Relaxed surfaces of GaScW3O12 (P213)

Miller indices refer to the conventional cell with roughly a = 10.8 Å. A slab's termination, or an adsorbate's site, needn't be the most stable one. Unless it was free, the lattice is the bulk crystal's, which may come from another functional.

A (210) slab (12 Ga, 144 O, 12 Sc and 36 W atoms), relaxed in PBEsol with the first 112 atoms held:
204
Lattice="10.7197 0 0 0 23.9699 0 0 0 31.6088" pbc="T T F"
Sc 1.239 0.554 11.746
O 10.224 23.336 11.749
Ga 1.743 19.118 11.79
O 5.04 13.866 11.865
O 5.881 19.937 11.863
O 2.916 1.713 11.969
W 7.545 5.618 11.978
W 5.664 9.904 12.004
O 10.545 15.42 12.244
W 8.534 23.69 12.167
W 4.126 2.975 12.26
O 5.855 5.74 12.513
W 6.594 14.076 12.702
O 9.586 8.645 12.816
O 1.134 20.707 12.777
O 2.988 12.324 12.881
O 3.337 19.011 12.939
O 0.539 18.125 12.989
O 0.175 1.802 13.061
O 7.127 12.506 13.342
W 5.055 19.302 13.298
O 8.544 5.421 13.429
O 3.185 6.564 13.386
W 10.415 16.653 13.517
O 1.767 23.448 13.473
O 5.534 10.183 13.754
O 5.899 17.829 13.826
O 8.697 16.944 13.876
O 8.348 23.631 13.934
O 4.226 3.34 13.999
O 6.494 15.248 14.038
W 1.234 21.879 14.112
O 0.496 6.245 14.302
W 9.486 9.01 14.555
W 3.174 12.264 14.647
O 5.185 20.535 14.571
W 0.305 2.081 14.81
W 2.186 6.367 14.837
O 8.276 10.272 14.846
O 10.4 22.089 14.95
O 0.521 16.018 14.952
Ga 7.103 16.837 15.025
Sc 6.598 11.431 15.069
O 4.864 12.619 15.066
O 10.199 3.61 15.163
O 0.319 9.553 15.225
O 2.023 2.193 15.259
Sc 9.481 5.529 15.25
O 2.723 10.683 15.326
O 2.443 21.354 15.297
O 8.953 7.556 15.427
O 2.175 13.544 15.36
O 10.181 0.775 15.672
O 2.637 4.875 15.695
Ga 8.976 23.19 15.746
O 2.372 7.816 15.849
O 7.732 18.551 15.76
O 4.821 1.622 15.937
Ga 3.617 3.177 15.863
O 7.996 21.492 15.914
O 7.535 12.823 16.249
O 3.593 18.811 16.182
O 7.803 5.012 16.311
O 8.083 15.684 16.283
O 7.383 0.204 16.35
O 5.679 16.814 16.383
Sc 4.121 20.838 16.358
O 4.839 22.757 16.446
O 10.224 13.748 16.543
Sc 1.239 14.936 16.54
Ga 1.743 9.53 16.584
O 5.04 4.278 16.659
O 5.881 10.349 16.657
W 5.664 0.316 16.798
O 2.916 16.095 16.763
W 7.545 20 16.772
O 10.545 5.832 17.038
W 8.534 14.102 16.961
W 4.126 17.357 17.054
O 5.855 20.122 17.307
W 6.594 4.488 17.496
O 1.134 11.119 17.571
O 9.586 23.026 17.61
O 2.988 2.736 17.675
O 3.337 9.423 17.733
O 0.539 8.537 17.783
O 0.175 16.184 17.855
O 7.127 2.918 18.136
W 5.055 9.714 18.092
O 8.544 19.803 18.223
O 3.185 20.946 18.18
W 10.415 7.065 18.311
O 1.767 13.861 18.267
O 5.534 0.595 18.548
O 5.899 8.242 18.62
O 8.697 7.356 18.67
O 8.348 14.043 18.728
O 6.494 5.66 18.832
O 4.226 17.722 18.793
W 1.234 12.291 18.906
O 0.496 20.627 19.096
W 9.486 23.392 19.349
W 3.174 2.677 19.441
O 5.185 10.947 19.365
O 8.276 0.684 19.64
W 0.305 16.463 19.604
W 2.186 20.749 19.631
O 0.521 6.43 19.746
O 10.4 12.501 19.744
Ga 7.103 7.249 19.819
Sc 6.598 1.843 19.863
O 4.864 3.031 19.86
O 10.577 1.999 7.379
O 1.26 7.413 7.848
O 9.931 18.477 8.042
O 0.243 11.632 8.07
O 2.45 21.804 8.217
O 3.123 16.396 8.473
W 10.056 2.343 8.976
O 8.183 1.95 9.111
O 10.303 4.023 9.282
O 0.529 15.694 9.432
W 1.193 7.907 9.481
O 1.447 9.65 9.549
O 4.978 21.791 9.638
W 9.439 18.608 9.67
O 8.021 19.806 9.745
W 0.396 11.58 9.764
W 3.132 21.789 9.781
W 2.242 16.024 9.891
O 10.22 7.703 10.118
O 0.368 1.422 10.184
O 10.255 13.131 10.243
O 8.938 16.967 10.239
O 2.111 12.015 10.282
Sc 6.614 20.995 10.354
O 2.519 7.047 10.455
O 9.847 10.447 10.517
Sc 9.664 15.013 10.478
Ga 7.295 2.492 10.561
O 2.935 14.532 10.646
O 0.104 19.194 10.637
O 2.696 20.258 10.592
O 2.461 23.175 10.71
O 7.685 4.261 10.817
Ga 9.058 8.862 11.022
O 2.299 17.44 11.009
O 4.822 11.228 11.149
O 7.914 7.141 11.17
Ga 3.522 12.822 11.151
O 7.457 22.536 11.33
O 5.639 2.432 11.412
O 3.594 4.446 11.438
O 7.349 9.737 11.441
O 7.815 14.572 11.518
Sc 3.973 6.511 11.599
O 4.854 8.358 11.644
O 8.134 1.418 11.818
O 2.775 0.979 19.79
O 10.214 18.009 19.965
Sc 9.333 19.856 20.01
O 2.455 11.795 20.091
O 1.99 16.63 20.168
O 8.954 21.921 20.17
O 0.279 23.935 20.197
O 2.097 3.831 20.279
O 2.554 19.226 20.438
Ga 8.882 13.545 20.458
O 10.182 15.139 20.46
O 7.659 8.927 20.6
Ga 3.698 17.505 20.587
O 2.325 22.106 20.792
O 7.821 3.192 20.899
O 8.056 6.109 21.017
O 5.463 7.173 20.972
O 8.295 11.835 20.963
Ga 1.936 23.875 21.048
Sc 4.305 11.354 21.131
O 4.487 15.919 21.092
O 7.879 19.32 21.154
Sc 1.254 5.372 21.255
O 7.471 14.352 21.327
O 5.728 0.975 21.425
O 3.579 9.4 21.37
O 4.896 13.236 21.365
O 4.86 18.664 21.49
W 7.602 10.343 21.718
W 8.492 4.578 21.828
W 5.756 14.786 21.844
O 2.662 6.561 21.864
W 4.079 7.759 21.939
O 10.338 4.576 21.971
O 6.807 16.717 22.06
W 6.553 18.46 22.128
O 5.889 10.673 22.177
O 4.944 22.343 22.327
O 2.823 0.447 22.498
W 4.696 0.054 22.633
O 8.483 9.971 23.135
O 7.81 4.563 23.392
O 5.603 14.735 23.539
O 4.571 7.89 23.567
O 6.62 18.953 23.761
O 5.217 0.398 24.23

A (110) slab (8 Ga, 96 O, 8 Sc and 24 W atoms), relaxed in PBEsol with the first 85 atoms held:
136
Lattice="10.7197 0 0 0 15.1599 0 0 0 32.7627" pbc="T T F"
O 5.185 0.899 11.736
O 5.899 13.257 11.885
Ga 8.976 3.79 12.011
W 6.594 9.341 12.006
W 10.415 12.043 11.964
O 2.443 1.906 12.166
O 8.697 12.432 12.212
O 7.383 4.914 12.274
O 7.996 2.232 12.707
W 5.664 5.162 12.663
O 2.988 7.735 12.729
O 4.839 3.6 12.812
O 6.494 10.875 12.902
O 7.127 8.054 13.109
Sc 4.121 1.752 13.336
Ga 7.103 12.695 13.336
O 0.521 11.894 13.526
O 7.732 14.553 13.491
O 9.586 4.224 13.831
O 3.593 14.933 13.81
W 7.545 1.088 13.993
O 5.534 5.98 14.235
W 3.174 8.237 14.424
O 5.855 1.373 14.462
O 5.679 13.102 14.632
O 4.864 8.706 14.709
O 2.175 9.676 14.696
O 8.083 11.998 14.894
O 3.185 2.43 15.03
Sc 6.598 7.58 15.088
W 4.126 13.83 15.097
O 8.276 6.41 15.242
O 2.916 12.54 15.22
O 8.544 1.36 15.432
W 9.486 5.12 15.365
Sc 1.239 11.37 15.374
O 2.723 6.951 15.568
O 0.319 5.848 15.83
O 7.535 9.274 15.766
O 10.224 10.244 15.753
O 0.496 2.417 16
W 8.534 10.713 16.038
O 0.175 12.97 16.227
W 2.186 2.702 16.469
O 4.226 14.726 16.631
O 8.953 4.017 16.652
O 5.881 7.056 16.936
O 2.372 4.397 16.971
Sc 9.481 2.038 17.126
Ga 1.743 6.255 17.126
O 1.767 10.896 17.353
O 1.134 8.075 17.56
O 10.199 0.19 17.65
O 8.348 11.215 17.733
O 2.637 1.558 17.755
W 0.305 13.788 17.799
O 3.337 6.517 18.25
O 2.023 14.036 18.189
O 7.803 1.884 18.296
Ga 3.617 0 18.451
W 5.055 6.907 18.498
W 1.234 9.609 18.456
O 0.539 5.693 18.577
O 10.545 2.891 18.726
O 5.04 1.296 18.858
O 10.181 12.821 19.029
O 4.821 13.709 19.013
O 10.4 10.074 19.184
O 5.185 8.479 19.316
W 10.415 4.463 19.544
O 5.899 5.677 19.465
W 6.594 1.761 19.586
Ga 8.976 11.37 19.591
O 2.443 9.486 19.746
O 8.697 4.853 19.792
O 7.383 12.494 19.853
W 5.664 12.742 20.243
O 2.988 0.155 20.309
O 7.996 9.812 20.287
O 4.839 11.18 20.392
O 6.494 3.295 20.482
O 7.127 0.474 20.689
Ga 7.103 5.115 20.916
Sc 4.121 9.332 20.916
O 7.732 6.973 21.071
O 2.719 10.107 7.384
O 0.432 5.542 8.295
O 0.197 9.709 8.56
W 1.901 10.277 8.867
O 1.872 12.079 9.245
O 6.265 14.739 9.472
O 1.342 0.556 9.805
Ga 1.818 13.857 9.94
W 0.61 5.657 9.981
Sc 9.767 9.019 10.034
O 2.676 9.12 10.036
O 1.491 3.643 10.074
O 10.48 7.286 10.31
O 3.564 14.029 10.284
O 2.283 6.323 10.35
O 7.871 9.402 10.728
O 9.914 4.769 10.815
W 5.236 14.526 10.831
W 1.248 2.062 10.867
Ga 3.531 7.6 10.977
O 10.608 10.456 11.145
O 0.442 13.433 11.102
O 5.059 8.851 11.229
O 4.856 6.158 11.401
O 10.374 2.264 11.589
O 0.521 4.278 21.103
O 9.585 11.784 21.336
O 3.458 7.557 21.649
W 7.5 8.69 21.596
O 10.609 14.514 21.564
O 5.585 13.564 21.8
O 5.476 5.43 22.021
O 5.761 9.05 22.018
W 3.178 0.512 22.064
O 8.048 4.407 22.408
W 9.775 13.238 22.42
O 4.881 0.922 22.491
O 2.148 1.953 22.534
Sc 6.768 0.043 22.641
W 4.041 6.217 22.741
Sc 1.291 3.636 22.864
O 2.691 5.013 23.047
O 8.46 8.97 22.982
O 8.142 13.888 23
O 2.733 14.303 22.981
O 7.762 1.65 23.382
W 8.491 3.272 23.717
O 10.322 3.276 23.814
O 0.023 12.787 23.779
O 4.483 6.899 24.241
O 7.859 3.846 25.195

A (111) slab (8 Ga, 96 O, 8 Sc and 24 W atoms), relaxed in PBEsol with the first 59 atoms held:
136
Lattice="15.1599 0 0 7.5799 13.1288 0 0 0 28.6827" pbc="T T F"
O 15.788 5.311 11.794
O 11.865 9.929 11.794
O 17.826 11.018 11.794
W 8.952 2.048 12.219
W 4.878 4.352 12.219
W 8.91 6.728 12.219
O 14.034 7.555 12.328
O 16.76 8.376 12.328
O 14.686 10.326 12.328
O 14.665 2.863 12.503
Ga 16.485 3.612 12.5
Ga 10.045 10.176 12.5
O 20.508 11.268 12.503
O 10.307 12.126 12.503
Ga 18.95 12.47 12.5
O 9.919 0.65 12.736
O 4.689 1.122 12.699
O 11.844 3.5 12.699
O 3.183 4.214 12.736
O 9.638 8.265 12.736
O 6.207 8.507 12.699
O 12.666 0.739 12.99
O 1.887 1.79 12.99
O 8.187 10.6 12.99
W 3.117 0.543 13.292
W 13.131 2.428 13.292
W 6.492 10.158 13.292
O 8.704 3.226 13.529
O 6.022 3.978 13.529
O 8.014 5.924 13.529
Sc 15.16 8.753 13.639
O 16.222 4.264 14.338
O 10.741 10.077 14.338
O 18.516 11.917 14.338
Ga 7.58 4.376 14.663
O 15.684 7.099 14.734
O 13.466 9.125 14.734
O 16.33 10.033 14.734
O 3.266 0.316 15.044
O 13.254 2.671 15.044
O 6.22 10.143 15.044
W 15.833 5.524 15.532
W 12.027 9.784 15.532
W 17.62 10.95 15.532
O 7.425 2.79 15.818
O 9.031 5.035 15.818
O 6.284 5.304 15.818
O 14.261 5.157 16.276
O 18.723 9.772 16.276
O 12.496 11.329 16.276
O 17.063 5.654 16.809
O 11.525 8.654 16.809
O 16.892 11.95 16.809
O 5.484 0.991 16.954
Sc 13.408 3.365 16.968
O 11.56 4.254 16.954
O 5.696 7.884 16.954
Sc 20.702 9.929 16.968
Sc 11.37 12.963 16.968
Sc 0 0 7.779
O 13.371 0.409 8.245
O 10.524 0.957 8.238
O 1.249 1.345 8.245
O 3.147 3.537 8.238
O 9.069 8.635 8.238
O 8.12 11.375 8.245
W 11.915 1.006 9.233
W 2.494 2.307 9.233
W 8.331 9.816 9.233
O 3.809 1.193 9.729
O 12.222 2.702 9.729
O 15.099 7.047 9.674
O 6.709 9.234 9.729
O 16.668 9.552 9.674
O 13.713 9.658 9.674
O 16.868 3.031 10.652
O 13.007 5.346 10.657
O 19.187 8.591 10.657
O 9.351 10.134 10.652
O 13.286 12.321 10.657
O 19.261 13.093 10.652
Sc 5.521 1.116 10.88
O 9.771 2.888 10.888
O 5.196 3.223 10.888
Sc 11.433 4.224 10.88
O 7.773 7.018 10.888
Sc 5.785 7.79 10.88
W 14.489 6.327 11.1
W 17.596 9.384 11.1
W 13.395 10.546 11.1
O 7.406 1.481 11.539
O 10.174 5.674 11.539
O 5.159 5.974 11.539
O 15.488 2.686 17.069
O 9.742 11.502 17.069
O 20.25 12.07 17.069
W 6.897 2.028 17.36
W 9.955 4.959 17.36
W 5.887 6.142 17.36
O 2.631 1.35 17.855
O 12.675 1.603 17.855
O 7.434 10.175 17.855
O 8.067 0.916 18.248
O 4.339 5.685 18.248
O 10.333 6.528 18.248
W 16.59 2.497 18.435
O 6.262 3.267 18.365
O 9.199 3.789 18.365
O 7.279 6.072 18.365
W 9.027 10.642 18.435
W 19.863 13.119 18.435
Ga 17.684 6.011 18.537
Ga 11.523 7.937 18.537
Ga 16.272 12.31 18.537
O 13.032 6.816 18.795
O 17.901 7.878 18.795
O 14.546 11.564 18.795
O 14.014 4.022 18.852
O 17.391 3.985 18.911
O 9.915 9.204 18.911
O 19.83 10.125 18.852
O 11.636 12.11 18.852
O 18.173 13.068 18.911
O 15.959 6.162 19.345
O 12.517 9.355 19.345
O 17.003 10.74 19.345
W 14.224 5.682 19.547
W 18.287 9.477 19.547
W 12.969 11.099 19.547
O 15.764 1.662 19.883
O 8.717 11.775 19.883
O 20.999 12.821 19.883
Ga 0 0 19.978
O 13.906 5.563 21.222
O 18.549 9.262 21.222
O 13.024 11.433 21.222

A (210) slab (12 Ga, 144 O, 12 Sc and 36 W atoms), relaxed in PBEsol with the first 128 atoms held:
204
Lattice="10.7197 0 0 0 23.9699 0 0 0 32.3703" pbc="T T F"
O 7.535 12.823 11.836
O 3.593 18.811 11.769
O 7.383 0.204 11.937
O 7.803 5.012 11.898
O 8.083 15.684 11.869
Sc 4.121 20.838 11.945
O 5.679 16.814 11.97
O 4.839 22.757 12.033
O 10.224 13.748 12.13
Sc 1.239 14.936 12.126
O 5.04 4.278 12.246
Ga 1.743 9.53 12.171
O 5.881 10.349 12.244
O 2.916 16.095 12.35
W 5.664 0.316 12.385
W 7.545 20 12.359
W 8.534 14.102 12.548
O 10.545 5.832 12.625
W 4.126 17.357 12.641
O 5.855 20.122 12.894
W 6.594 4.488 13.083
O 1.134 11.119 13.158
O 9.586 23.026 13.197
O 2.988 2.736 13.262
O 3.337 9.423 13.32
O 0.539 8.537 13.37
O 0.175 16.184 13.441
O 7.127 2.918 13.723
W 5.055 9.714 13.678
O 8.544 19.803 13.81
O 3.185 20.946 13.767
W 10.415 7.065 13.898
O 1.767 13.861 13.854
O 5.534 0.595 14.135
O 5.899 8.242 14.206
O 8.697 7.356 14.257
O 8.348 14.043 14.315
O 6.494 5.66 14.418
O 4.226 17.722 14.38
W 1.234 12.291 14.493
O 0.496 20.627 14.683
W 9.486 23.392 14.935
W 3.174 2.677 15.028
O 5.185 10.947 14.952
O 8.276 0.684 15.227
W 0.305 16.463 15.191
W 2.186 20.749 15.218
O 0.521 6.43 15.332
O 10.4 12.501 15.331
Sc 6.598 1.843 15.45
O 4.864 3.031 15.447
Ga 7.103 7.249 15.406
O 10.199 17.992 15.544
O 2.023 16.575 15.639
Sc 9.481 19.911 15.631
O 0.319 23.935 15.606
O 2.723 1.095 15.707
O 2.175 3.956 15.741
O 2.443 11.766 15.678
O 8.953 21.938 15.807
O 7.732 8.963 16.14
Ga 8.976 13.602 16.127
O 10.181 15.157 16.053
O 2.637 19.256 16.076
Ga 3.617 17.559 16.243
O 2.372 22.198 16.23
O 7.996 11.904 16.295
O 4.821 16.004 16.318
O 7.535 3.235 16.63
O 3.593 9.223 16.563
O 8.083 6.096 16.663
Sc 4.121 11.25 16.739
O 7.383 14.586 16.731
O 7.803 19.394 16.692
O 5.679 7.226 16.764
O 4.839 13.169 16.826
O 10.224 4.16 16.924
Sc 1.239 5.348 16.92
O 5.881 0.761 17.038
O 5.04 18.66 17.04
Ga 1.743 23.912 16.965
O 2.916 6.507 17.144
W 7.545 10.412 17.153
W 5.664 14.698 17.179
W 8.534 4.514 17.342
W 4.126 7.769 17.435
O 10.545 20.214 17.419
O 5.855 10.534 17.688
W 6.594 18.87 17.877
O 1.134 1.531 17.952
O 9.586 13.439 17.991
O 2.988 17.118 18.056
O 3.337 23.805 18.114
O 0.175 6.596 18.235
O 0.539 22.919 18.164
W 5.055 0.126 18.472
O 7.127 17.3 18.517
O 1.767 4.273 18.648
O 8.544 10.215 18.604
O 3.185 11.358 18.561
W 10.415 21.447 18.692
O 5.534 14.977 18.929
O 5.899 22.623 19
O 8.348 4.455 19.109
O 8.697 21.738 19.05
O 4.226 8.134 19.174
O 6.494 20.042 19.212
W 1.234 2.703 19.287
O 0.496 11.039 19.477
O 5.185 1.359 19.746
W 9.486 13.804 19.729
W 3.174 17.058 19.822
W 0.305 6.875 19.985
W 2.186 11.161 20.011
O 8.276 15.066 20.021
O 10.4 2.913 20.125
O 0.521 20.812 20.126
Sc 6.598 16.225 20.244
O 4.864 17.413 20.241
Ga 7.103 21.631 20.2
O 10.199 8.404 20.338
O 2.023 6.987 20.433
Sc 9.481 10.323 20.425
O 0.319 14.347 20.4
O 2.443 2.178 20.472
O 2.723 15.477 20.501
O 2.175 18.337 20.535
O 8.953 12.35 20.601
O 5.56 19.502 7.474
O 1.361 21.8 8.339
O 0.24 2.046 8.449
O 9.93 8.915 8.434
O 2.551 12.141 8.548
O 3.141 6.721 8.86
W 5.343 18.785 9.016
O 3.794 18.021 9.051
O 6.643 17.383 9.25
O 0.531 6.117 9.832
O 1.472 0.124 10.026
W 1.244 22.331 9.96
W 0.417 1.98 10.138
W 9.445 9.049 10.065
O 8.008 10.247 10.129
O 4.948 12.329 10.127
W 3.107 12.29 10.15
W 2.244 6.441 10.288
O 5.399 20.067 10.339
O 10.248 22.101 10.531
O 2.123 2.514 10.607
O 10.257 3.54 10.636
O 8.967 7.417 10.64
Sc 6.599 11.395 10.753
O 9.828 0.875 10.871
Sc 9.667 5.388 10.865
O 2.252 13.734 10.907
Ga 7.17 17.037 10.902
O 0.115 9.664 11.015
O 2.68 10.812 11.03
O 2.487 21.466 10.982
O 2.909 4.99 11.128
O 2.328 7.93 11.326
O 8.059 18.536 11.419
Ga 9.056 23.258 11.408
O 4.829 1.653 11.527
Ga 3.532 3.233 11.535
O 7.959 21.531 11.594
Ga 8.892 3.958 20.835
O 10.188 5.538 20.843
O 2.6 9.63 20.776
Ga 3.697 7.903 20.962
O 2.699 12.625 20.952
O 7.688 23.231 21.045
O 8.269 2.2 21.243
O 8.04 20.349 21.341
O 7.846 9.694 21.388
O 5.475 21.497 21.356
Sc 4.308 1.803 21.505
O 4.468 6.316 21.5
Ga 1.81 14.124 21.468
O 7.612 17.426 21.463
Sc 1.239 19.766 21.617
O 4.897 3.65 21.734
O 3.608 23.744 21.73
O 7.483 4.677 21.763
O 4.888 9.06 21.839
O 0.039 11.094 22.031
W 7.604 0.749 22.082
W 5.776 5.211 22.232
O 10.307 18.832 22.244
W 8.467 18.871 22.22
O 2.648 20.914 22.241
O 6.832 7.067 22.345
W 4.086 22.112 22.305
W 6.604 8.83 22.411
O 5.891 1.074 22.538
O 1.283 13.778 23.12
O 9.153 13.14 23.319
W 10.703 12.376 23.354
O 8.501 0.47 23.511
O 7.911 19.02 23.823
O 5.6 5.145 23.922
O 4.57 22.246 23.936
O 6.721 9.361 24.032
O 0.2 11.659 24.897
